Relaxed structures: amorphous C54H29Si17 at 1.859 g/cm³

A learned potential made each cell by melting and quenching, and DFT then relaxed it at 0 K.

A cell of the glass, at a fixed density (C67H36Si21), relaxed in r2SCAN+rVV10:
124
Lattice="10.8522 0 0 0 10.8522 0 0 0 10.8522" pbc="T T T"
C 3.756 0.427 0.199
C 9.923 6.853 0.259
C 7.271 4.15 0.48
C 0.611 2.432 0.634
H 4.747 5.36 0.688
C 4.462 6.411 0.705
C 8.918 5.963 0.784
C 1.836 1.774 0.924
C 0.794 8.795 1.049
H 8.494 9.976 1.028
H 0.261 9.759 1.087
C 10.554 7.734 1.216
C 6.351 9.729 1.153
C 5.543 1.947 1.302
H 6.476 8.649 1.303
H 9.885 3.652 1.386
H 7.646 0.617 1.475
C 4.523 0.744 1.488
Si 3.696 8.804 1.534
C 10.809 3.133 1.612
C 7.66 10.383 1.609
C 7.017 3.938 1.875
C 5.062 10.175 1.916
C 4.544 7.177 1.983
C 2.394 1.875 2.221
C 6.126 2.768 2.246
C 8.584 5.875 2.168
C 1.891 8.869 2.18
H 5.554 7.249 2.407
C 10.098 7.719 2.505
C 3.589 1.216 2.553
C 7.62 4.938 2.735
H 3.948 6.636 2.728
H 7.867 10.176 2.659
H 1.807 7.99 2.834
H 1.716 9.736 2.825
C 0.505 3.258 2.912
C 9.218 6.785 3.034
H 8.741 1.701 3.167
C 1.735 2.618 3.229
H 10.507 8.472 3.162
H 9.735 4.403 3.692
Si 4.965 10.226 3.815
C 4.066 1.095 3.892
C 10.716 4.013 3.901
Si 5.6 2.448 4.038
C 7.315 5.097 4.123
H 9.478 0.437 4.175
C 8.881 1.357 4.196
H 2.669 5.885 4.25
C 2.313 2.753 4.527
C 9.118 6.681 4.454
H 7.212 9.442 4.571
H 9.461 2.115 4.726
Si 5.691 4.603 4.781
H 10.731 8.032 4.816
C 3.44 1.911 4.927
H 1.045 9.726 4.949
C 6.501 10.23 4.862
C 8.171 5.814 5.036
Si 7.258 1.074 5.099
C 0.467 4.228 5.114
Si 3.852 6.142 5.117
Si 3.924 8.53 5.197
C 10.005 7.371 5.266
C 1.697 3.64 5.434
H 10.824 4.864 5.84
Si 1.92 9.318 6.104
C 6.242 4.185 6.44
Si 5.596 9.586 6.424
C 8.19 5.692 6.488
C 10.054 7.235 6.633
Si 3.499 1.946 6.83
C 3.595 5.586 6.917
H 5.683 3.413 6.951
Si 2.48 4.074 7.047
C 7.238 4.837 7.122
H 4.572 5.103 7.097
Si 1.808 0.459 7.289
Si 8.118 0.558 7.262
C 9.172 6.343 7.31
H 8.323 8.239 7.408
Si 10.377 0.016 7.45
Si 0.278 8.408 7.509
H 2.776 7.401 7.828
Si 7.332 9.201 7.843
Si 4.881 0.373 7.916
H 4.523 7.232 7.931
H 0.113 4.476 8.041
C 3.577 6.675 7.987
C 1.07 3.993 8.247
H 5.625 3.357 8.532
C 7.315 4.679 8.544
C 9.223 6.22 8.779
C 8.211 1.216 9.07
H 8.384 2.295 9.082
C 6.389 3.839 9.123
C 1.167 3.065 9.197
C 0.382 7.758 9.18
H 2.151 2.64 9.388
H 3.994 5.127 9.43
C 8.261 5.339 9.367
C 3.435 6.069 9.365
Si 1.467 0.063 9.549
C 9.438 0.447 9.452
H 2.378 5.818 9.521
H 9.309 10.22 9.611
Si 6.46 0.828 9.663
C 10.692 0.993 9.689
C 10.164 6.928 9.652
C 7.108 9.125 9.656
Si 4.369 9.932 9.895
H 10.025 3.054 10.006
C 0.09 2.455 10.054
H 7.843 8.507 10.188
Si 1.542 8.708 10.215
H 4.696 2.299 10.264
C 6.451 3.454 10.425
C 3.864 6.954 10.479
C 3.426 8.398 10.509
C 6.208 9.9 10.464
C 2.499 0.907 10.843
C 5.68 2.273 10.755
C 8.154 5.133 10.775

A cell of the glass, at a fixed density (C67H36Si21), relaxed in r2SCAN+rVV10:
124
Lattice="10.8522 0 0 0 10.8522 0 0 0 10.8522" pbc="T T T"
C 9.44 2.616 0.068
H 8.909 9.96 0.234
Si 5.56 5.698 0.263
C 6.599 1.739 0.593
C 6.991 4.55 0.644
Si 2.615 5.523 0.564
Si 4.749 1.527 0.744
Si 8.045 6.039 0.736
C 6.593 7.216 0.678
Si 2.338 8.971 0.793
C 1.35 10.578 0.937
C 10.669 5.859 1.045
Si 8.318 1.355 1.133
C 8.888 10.423 1.238
Si 10.652 3.328 1.302
C 1.147 6.459 1.313
C 6.292 8.388 1.281
C 1.425 2.651 1.393
C 4.236 5.283 1.547
Si 6.306 3.296 1.748
C 1.188 7.762 1.725
Si 4.533 8.816 1.914
C 9.485 6.014 1.96
Si 10.652 10.26 1.96
Si 1.73 1.074 2.214
Si 7.632 9.321 2.245
C 4.644 4.024 2.282
H 4.231 6.107 2.272
C 0.135 8.501 2.556
Si 3.984 0.849 2.832
H 4.177 7.658 2.786
C 8.311 1.948 2.939
Si 9.344 7.673 2.895
C 10.094 3.748 2.956
C 9.514 4.966 3.085
C 7.26 2.741 3.23
C 4.919 10.114 3.241
C 3.963 3.558 3.349
C 0.23 0.677 3.366
H 0.607 8.634 3.539
C 6.476 10.117 3.581
H 3.063 4.08 3.683
H 6.823 0.256 3.876
Si 9.927 2.102 3.875
C 4.285 2.269 4.028
H 4.406 9.728 4.135
H 7.161 3.226 4.209
C 9.069 5.463 4.345
H 0.906 6.635 4.347
H 5.307 2.225 4.421
C 9.099 6.794 4.518
H 6.6 9.485 4.471
H 0.967 9.916 4.715
C 0.421 10.85 4.668
H 3.614 2.094 4.868
H 8.9 4.772 5.166
H 6.827 5.826 5.256
H 3.247 7.27 5.311
C 1.113 6.64 5.427
C 2.6 6.46 5.641
C 10.153 1.815 5.716
C 10.746 0.507 5.834
H 0.554 5.784 5.816
C 8.905 7.506 5.75
C 6.617 6.591 5.994
C 0.551 7.915 6.088
C 3.205 5.35 6.242
C 9.965 8.295 6.238
H 9.504 3.693 6.305
H 1.368 4.166 6.259
C 7.615 7.557 6.311
C 2.426 4.181 6.487
C 9.959 2.79 6.705
C 4.607 5.301 6.659
C 5.449 6.517 6.703
H 2.466 8.346 6.811
C 1.432 8.654 6.773
H 2.404 2.119 6.93
C 3.02 3.011 6.885
C 9.601 9.459 6.955
C 10.653 10.529 7.123
C 4.383 2.944 7.16
C 5.169 4.111 7.19
C 7.327 8.587 7.237
H 4.85 1.986 7.346
C 8.288 9.62 7.442
H 1.893 10.562 7.405
H 3.312 0.626 7.579
C 1.092 9.842 7.574
C 5.145 7.548 7.65
H 6.984 5.074 7.836
C 6.055 8.633 7.85
H 10.348 0.359 7.917
C 6.459 4.123 7.934
C 10.25 2.955 8.058
C 7.847 10.767 8.165
H 8.527 0.76 8.256
H 3.321 6.637 8.297
H 9.967 3.974 8.351
C 3.957 7.508 8.374
C 5.647 9.771 8.608
C 6.595 0.028 8.726
C 6.983 3.226 8.825
Si 3.369 0.486 9.059
H 8.931 6.042 9.071
C 3.514 8.622 9.062
C 1.022 9.509 9.096
C 4.318 9.77 9.105
H 0.061 9.009 9.295
Si 6.24 1.668 9.566
Si 0.045 2.271 9.633
H 1.782 7.566 9.64
H 5.128 5.648 9.703
C 2.15 8.591 9.711
C 4.421 1.706 9.774
H 0.404 5.62 9.848
Si 1.235 0.284 10.021
C 9.049 5.566 10.049
H 4.493 3.804 10.223
Si 8.151 3.84 10.187
H 3.13 6.432 10.373
C 3.922 2.908 10.485
C 10.421 5.62 10.55
Si 2.132 3.345 10.735

A cell of the glass, at a fixed density (C67H36Si21), relaxed in r2SCAN+rVV10:
124
Lattice="10.8522 0 0 0 10.8522 0 0 0 10.8522" pbc="T T T"
C 9.434 4.401 0.319
C 4.989 5.898 0.343
C 1.929 7.825 0.286
C 4.401 7.258 0.431
C 10.353 8.596 0.421
H 1.636 10.222 0.502
H 0.239 2.281 0.716
Si 4.219 0.843 0.939
C 4.89 3.511 0.895
H 9.932 5.189 0.902
C 2.99 7.15 0.868
C 0.636 7.884 0.891
Si 7.625 9.798 0.989
C 7.811 2.545 1.149
C 8.378 3.774 1.172
C 4.536 4.846 1.163
Si 5.428 8.895 1.182
C 9.284 8.911 1.284
H 3.222 9.639 1.638
C 4.736 2.431 1.92
C 2.684 6.181 1.891
H 8.027 4.454 1.958
C 4.162 10.098 1.981
C 3.484 5.055 2.088
C 0.499 7.2 2.122
H 0.226 0.077 2.465
Si 6.628 2.188 2.544
C 1.439 6.246 2.545
C 9.352 8.488 2.618
H 6.6 7.385 2.883
C 10.24 7.433 2.935
Si 7.352 0.063 2.974
C 3.83 2.797 3.046
C 3.107 4.023 2.985
H 10.405 1.493 3.255
C 0.18 0.605 3.426
C 4.051 10.151 3.526
C 1.128 5.346 3.59
H 1.182 0.954 3.683
C 1.982 4.237 3.822
H 6.842 4.265 3.838
C 6.769 6.881 3.838
H 3.072 8.234 3.753
H 1.976 9.61 3.775
H 4.733 6.296 3.899
C 6.961 3.202 4.036
C 9.967 6.629 4.045
Si 8.898 9.622 4.018
C 3.622 1.944 4.138
C 2.96 9.263 4.119
H 7.998 3.02 4.338
Si 5.715 10.286 4.335
C 4.261 0.607 4.358
C 10.795 5.547 4.36
C 5.702 6.257 4.4
C 10.416 10.595 4.489
Si 8.346 6.964 4.802
H 6.301 2.921 4.86
C 1.707 3.332 4.868
C 2.636 2.292 5.101
C 10.513 4.645 5.439
H 3.624 5.081 5.53
C 5.717 5.488 5.627
C 8.338 8.68 5.562
C 0.513 3.549 5.661
C 3.028 9.291 5.661
C 10.699 10.569 5.817
C 8.207 5.524 5.874
H 3.531 8.385 6.005
Si 3.854 0.108 6.135
C 4.536 4.927 6.098
H 0.76 7.473 6.133
H 2.03 9.245 6.107
C 9.317 4.744 6.242
Si 6.619 9.193 6.188
C 2.622 1.451 6.342
C 6.928 5.177 6.333
C 0.223 2.64 6.709
Si 0.905 0.93 6.771
Si 9.535 9.454 6.809
H 2.84 2.091 7.21
C 0.621 7.273 7.199
H 0.259 6.248 7.281
C 9.202 3.93 7.413
C 4.454 4.356 7.38
H 4.396 6.806 7.388
C 6.853 4.402 7.509
C 7.049 10.476 7.492
C 10.216 2.981 7.72
H 1.61 7.31 7.668
Si 5.064 8.082 7.68
H 3.48 4.194 7.836
C 8.381 10.597 7.795
C 10.503 8.254 7.885
Si 5.378 0.288 8.061
C 8.003 3.902 8.108
C 5.606 4.216 8.13
H 9.799 7.712 8.531
H 0.224 8.9 8.557
H 7.238 6.355 8.682
Si 0.606 0.73 9.019
C 10.264 2.256 8.998
H 7.917 3.346 9.035
H 1.214 4.802 9.07
Si 9.19 0.711 9.18
Si 3.944 9.537 9.158
C 5.986 7.978 9.345
H 6.744 8.774 9.345
C 5.609 4.279 9.591
C 6.692 6.65 9.578
H 2.273 3.618 9.862
Si 5.593 1.453 10.017
C 1.396 4.259 10.004
C 5.8 5.578 10.102
H 2.092 8.364 10.214
H 8.966 4.935 10.328
C 4.867 8.363 10.336
H 10.356 8.996 10.272
Si 2.39 0.201 10.381
C 5.263 3.227 10.432
H 7.455 6.788 10.368
Si 10.749 3.258 10.489
Si 7.735 1.064 10.846
H 1.644 4.994 10.773

A cell of the glass, at a fixed density (C67H36Si21), relaxed in r2SCAN+rVV10:
124
Lattice="10.8522 0 0 0 10.8522 0 0 0 10.8522" pbc="T T T"
C 3.592 2.679 0.031
H 4.008 3.677 0.215
H 1.184 4.493 0.324
H 0.235 0.852 0.441
C 9.248 1.916 0.565
C 5.491 8.953 0.566
H 5.672 5.417 0.656
C 10.071 0.763 0.821
H 7.478 3.039 0.807
H 1.351 6.171 0.857
C 3.14 8.63 0.912
H 6.507 9.003 0.946
H 2.696 5.05 0.992
H 0.787 9.68 1.044
C 7.927 2.075 1.071
C 1.613 5.132 1.097
H 10.31 5.888 1.086
C 9.68 5.011 1.29
C 4.464 8.61 1.418
H 2.318 8.447 1.588
H 10.458 8.486 1.56
C 9.787 10.51 1.576
Si 3.526 1.705 1.677
C 7.222 1.164 1.817
H 10.689 3.193 1.757
C 0.012 9.48 1.786
Si 6.139 5.723 2.048
H 8.784 7.5 1.952
C 10.478 4.123 2.293
Si 8.381 6.086 2.251
H 3.094 6.256 2.289
C 1.11 4.694 2.496
Si 8.193 10.629 2.492
Si 5.706 1.722 2.77
Si 5.088 7.708 2.938
Si 2.138 3.09 2.999
C 0.705 9.421 3.161
H 1.486 10.198 3.208
C 2.752 6.418 3.307
H 1.218 8.459 3.272
Si 6.684 3.807 3.375
H 4.261 4.41 3.355
C 1.54 5.66 3.608
Si 9.238 3.28 3.725
Si 6.895 9.141 3.747
C 3.625 3.692 3.874
C 3.599 7.206 4.019
Si 9.339 0.906 4.389
Si 5.861 0.245 4.633
Si 0.688 2.336 4.618
Si 8.587 5.95 4.681
Si 10.502 9.711 4.668
C 1.029 5.578 4.895
C 3.979 3.322 5.12
C 6.307 4.35 5.135
Si 8.664 8.278 5.142
Si 10.409 4.504 5.321
H 5.651 8.043 5.335
H 4.568 10.754 5.301
C 3.51 7.706 5.427
H 3.226 8.777 5.375
H 3.497 1.388 5.705
C 7.202 5.195 5.738
C 5.195 3.711 5.811
H 0.535 9.732 5.874
C 3.189 2.407 6.021
C 4.917 7.64 6.034
Si 7.645 0.631 6.071
C 1.686 2.316 6.123
C 1.46 6.189 6.142
H 5.154 6.574 6.122
C 2.542 7.067 6.418
Si 8.981 2.422 6.609
C 5.093 3.308 7.14
C 10.433 4.835 7.141
Si 7.96 9.344 7.083
C 7.126 5.509 7.221
C 1.122 1.826 7.319
C 3.873 2.598 7.311
C 0.598 5.839 7.263
C 5.07 8.321 7.348
C 10.531 1.586 7.359
H 6.185 6.014 7.46
H 7.919 6.217 7.489
C 2.73 7.549 7.729
C 6.288 8.889 7.825
C 8.522 3.515 8.067
C 7.217 4.322 8.203
C 9.717 4.413 8.245
C 3.927 8.271 8.154
C 5.97 3.459 8.265
C 2.07 1.455 8.401
C 3.392 2.057 8.444
C 0.588 6.583 8.436
Si 10.072 0.302 8.459
C 1.657 7.459 8.666
C 8.898 9.738 8.788
H 8.478 2.773 8.878
H 7.292 4.791 9.199
C 6.38 9.279 9.158
C 1.834 0.423 9.306
C 0.666 10.539 9.286
C 5.581 2.844 9.41
C 10.343 6.393 9.395
C 9.914 8.778 9.433
C 9.892 5.041 9.548
C 4.026 8.67 9.508
C 4.306 2.071 9.646
C 0.413 9.184 9.634
C 7.618 9.995 9.648
H 7.381 0.217 9.667
C 9.543 7.461 9.752
C 1.605 8.342 9.774
H 4.591 1.025 9.877
H 10.551 2.652 9.919
H 2.658 0.132 9.955
C 5.293 9.043 10.033
H 8.523 7.247 10.077
H 6.197 2.955 10.296
C 2.894 8.633 10.386
H 2.541 2.843 10.626
C 9.79 2.951 10.641
C 9.59 4.362 10.746
H 7.858 9.741 10.683

A cell of the glass, at a fixed density (C67H36Si21), relaxed in r2SCAN+rVV10:
124
Lattice="10.8522 0 0 0 10.8522 0 0 0 10.8522" pbc="T T T"
C 9.257 2.827 0.016
C 2.974 1.658 0.07
C 0.049 5.615 0.119
C 5.593 7.111 0.098
C 4.18 2.4 0.323
H 2.209 5.301 0.279
Si 7.459 2.247 0.352
Si 6.268 5.291 0.354
C 1.269 5.028 0.75
H 10.422 6.301 0.839
H 2.293 1.693 0.935
H 4.345 2.63 1.374
H 3.705 5.509 1.435
Si 5.542 8.78 1.353
C 2.843 9.733 1.514
H 0.806 10.478 1.534
Si 9.232 0.077 1.681
Si 9.598 2.559 1.885
C 1.328 4.323 1.908
C 6.276 4.531 1.998
H 10.151 4.728 2.111
C 1.598 9.992 2.109
C 3.823 8.996 2.235
C 3.771 4.799 2.259
Si 7.327 3.045 2.509
C 10.838 3.978 2.544
C 2.638 4.114 2.606
C 5.14 4.637 2.796
C 8.633 9.853 3.056
Si 6.798 9.813 3.202
H 3.491 2.318 3.344
H 7.994 6.138 3.436
C 1.316 9.608 3.41
H 4.887 6.993 3.594
C 3.555 8.631 3.594
H 4.866 1.43 3.669
C 2.759 3.058 3.7
Si 6.339 1.297 3.804
H 1.822 2.507 3.807
H 10.799 6.46 3.77
C 10.781 4.3 4.038
H 1.55 5.767 4.037
C 9.463 9.238 3.966
C 5.383 4.7 4.178
C 2.338 9.016 4.242
C 0.049 9.718 4.189
C 0.498 5.69 4.323
C 4.487 7.704 4.312
H 9.735 4.243 4.37
C 7.491 6.336 4.379
H 0.477 3.56 4.622
C 6.374 5.546 4.803
C 3.238 3.59 5.043
C 9.124 8.278 5.029
C 4.386 4.351 5.136
H 3.942 7.142 5.078
Si 5.872 8.711 5.089
C 7.941 7.393 5.201
H 3.276 0.863 5.304
Si 0.224 0.501 5.369
H 0.441 5.937 5.385
C 0.407 9.071 5.422
C 1.76 8.745 5.586
H 8.36 10.481 5.791
C 10.164 8.329 6.033
H 10.536 3.183 6.147
C 9.681 1.198 6.231
Si 6.703 1.267 6.176
C 5.887 5.717 6.151
Si 2.297 1.377 6.29
C 2.624 3.252 6.288
C 4.744 4.943 6.351
C 7.116 7.705 6.405
C 5.069 9.705 6.401
C 8.398 0.461 6.511
H 9.8 5.3 6.525
C 9.949 2.506 6.762
C 5.469 0.042 6.866
C 6.279 6.686 7.049
H 7.562 8.461 7.032
H 4.297 9.14 6.953
C 10.539 7.748 7.232
C 6.366 2.654 7.415
H 6.951 3.576 7.407
Si 1.482 8.292 7.432
C 2.903 3.984 7.483
C 3.979 4.943 7.502
C 9.684 5.45 7.6
H 7.47 9.919 7.853
H 9.239 9.924 7.857
C 8.34 10.578 7.876
C 2.79 0.825 8.018
C 9.593 2.976 8.005
C 9.664 6.843 8.014
H 2.391 7.319 8.095
Si 4.657 0.724 8.367
C 9.628 4.357 8.426
C 5.642 6.625 8.363
C 5.527 2.384 8.456
C 4.516 5.799 8.531
H 1.08 4.118 8.588
C 2.103 3.748 8.728
Si 1.644 10.359 8.807
C 8.805 7.386 8.929
H 8.821 8.469 9.024
C 8.39 0.431 9.179
Si 2.029 1.956 9.304
H 6.392 8.407 9.324
Si 9.663 1.727 9.379
C 0.484 0.9 9.545
H 4.012 5.824 9.49
H 2.535 4.312 9.556
C 6.317 7.343 9.572
C 7.748 6.734 9.671
C 4.831 10.528 9.994
Si 5.483 3.157 10.138
H 0.355 6.247 10.13
Si 9.443 4.588 10.265
C 7.887 5.595 10.405
H 0.379 0.639 10.614
Si 3.102 10.48 10.678
Si 7.614 10.79 10.7
H 4.503 7.135 10.791
C 5.83 10.064 10.808

A cell of the glass, at a fixed density (C67H36Si21), relaxed in r2SCAN+rVV10:
124
Lattice="10.8522 0 0 0 10.8522 0 0 0 10.8522" pbc="T T T"
C 0.194 5.09 0.053
C 4.838 7.185 0.139
Si 0.703 9.822 0.139
Si 3.297 1.722 0.152
C 5.691 4.743 0.417
H 2.245 7.396 0.439
H 9.416 2.927 0.499
C 3.17 5.322 0.53
Si 7.978 9.592 0.569
Si 5.23 2.867 0.669
C 10.719 0.444 0.773
C 2.759 8.227 0.901
C 2.175 9.413 1.054
C 4.219 8.066 1.205
C 4.817 9.509 1.28
H 6.098 5.07 1.379
H 7.99 5.698 1.358
H 10.068 0.561 1.634
H 10.042 7.136 1.631
Si 3.338 10.724 1.574
Si 6.736 1.404 1.85
Si 0.192 5.177 1.893
C 2.987 5.548 1.871
Si 1.967 2.59 2.049
H 4.375 7.581 2.169
C 8.29 6.211 2.263
H 8.791 3.661 2.375
Si 6.283 9.833 2.383
H 3.894 5.659 2.473
C 1.757 5.991 2.455
C 9.729 6.449 2.452
C 0.453 3.562 2.842
H 6.303 6.435 2.988
C 8.954 2.823 3.064
C 7.36 6.639 3.146
H 4.332 2.846 3.171
C 7.659 2.152 3.378
C 10.248 2.658 3.422
C 3.263 2.758 3.364
C 1.737 6.915 3.5
H 3.882 7.288 3.633
Si 2.656 0.945 3.706
H 0.992 4.012 3.696
C 10.091 7.199 3.684
H 6.965 2.904 3.785
C 0.535 7.489 4.012
H 7.715 1.359 4.124
H 2.938 3.42 4.158
C 2.943 7.357 4.16
H 4.699 9.864 4.213
C 5.683 9.371 4.257
C 7.743 7.28 4.38
C 9.065 7.588 4.602
Si 0.59 1.771 4.655
H 9.417 9.972 4.694
H 0.662 8.232 4.782
H 6.342 10.049 4.83
H 9.275 1.199 4.899
H 4.197 4.419 5.03
C 5.575 8.138 5.148
H 10.662 5.43 5.427
C 6.741 7.403 5.452
C 3.068 7.688 5.469
C 9.369 10.265 5.747
C 9.3 0.762 5.893
C 4.581 3.823 5.855
H 5.668 3.798 5.919
C 4.431 7.832 5.985
C 9.392 7.888 6.026
C 0.607 2.61 6.24
C 10.382 5.508 6.499
C 2.044 7.531 6.54
H 1.176 8.193 6.483
C 9.339 6.554 6.63
C 9.423 9.112 6.605
C 10.075 2.933 6.694
C 6.91 6.798 6.718
C 9.07 1.912 6.816
C 3.789 3.219 6.762
H 5.87 1.243 6.879
C 9.649 4.252 6.882
C 8.127 6.014 6.982
H 7.204 0.129 7.14
Si 1.975 3.541 7.079
Si 1.304 5.829 7.138
C 8.312 4.565 7.206
C 7.77 2.199 7.328
C 4.616 7.462 7.33
C 6.764 1.066 7.496
C 7.393 3.549 7.579
C 5.95 7.12 7.743
H 9.502 9.204 7.688
H 5.853 4.964 7.789
Si 2.882 7.623 8.2
C 6.149 4.056 8.322
Si 4.476 3.125 8.51
H 0.653 10.375 8.527
C 1.58 6.394 8.925
C 2.314 3.451 9.031
H 2.981 8.84 9.019
C 6.377 7.153 9.077
H 2.319 10.576 9.099
Si 6.206 0.8 9.315
C 1.271 10.699 9.376
C 7.6 6.468 9.515
H 9.425 2.777 9.558
C 0.934 1.258 9.696
C 1.961 2.214 9.659
H 4.457 5.549 9.724
C 4.85 1.94 9.865
Si 6.973 4.729 9.87
Si 10.782 6.702 9.952
C 8.767 7.033 9.956
Si 1.878 4.963 10.089
C 5.61 7.821 10.088
H 8.06 3.897 10.365
C 9.487 2.242 10.506
H 10.297 4.41 10.499
Si 5.817 9.628 10.492
C 10.647 1.359 10.603
C 9.098 8.296 10.56
C 10.501 8.403 10.615
Si 8.015 1.001 10.775
C 4.526 5.669 10.823
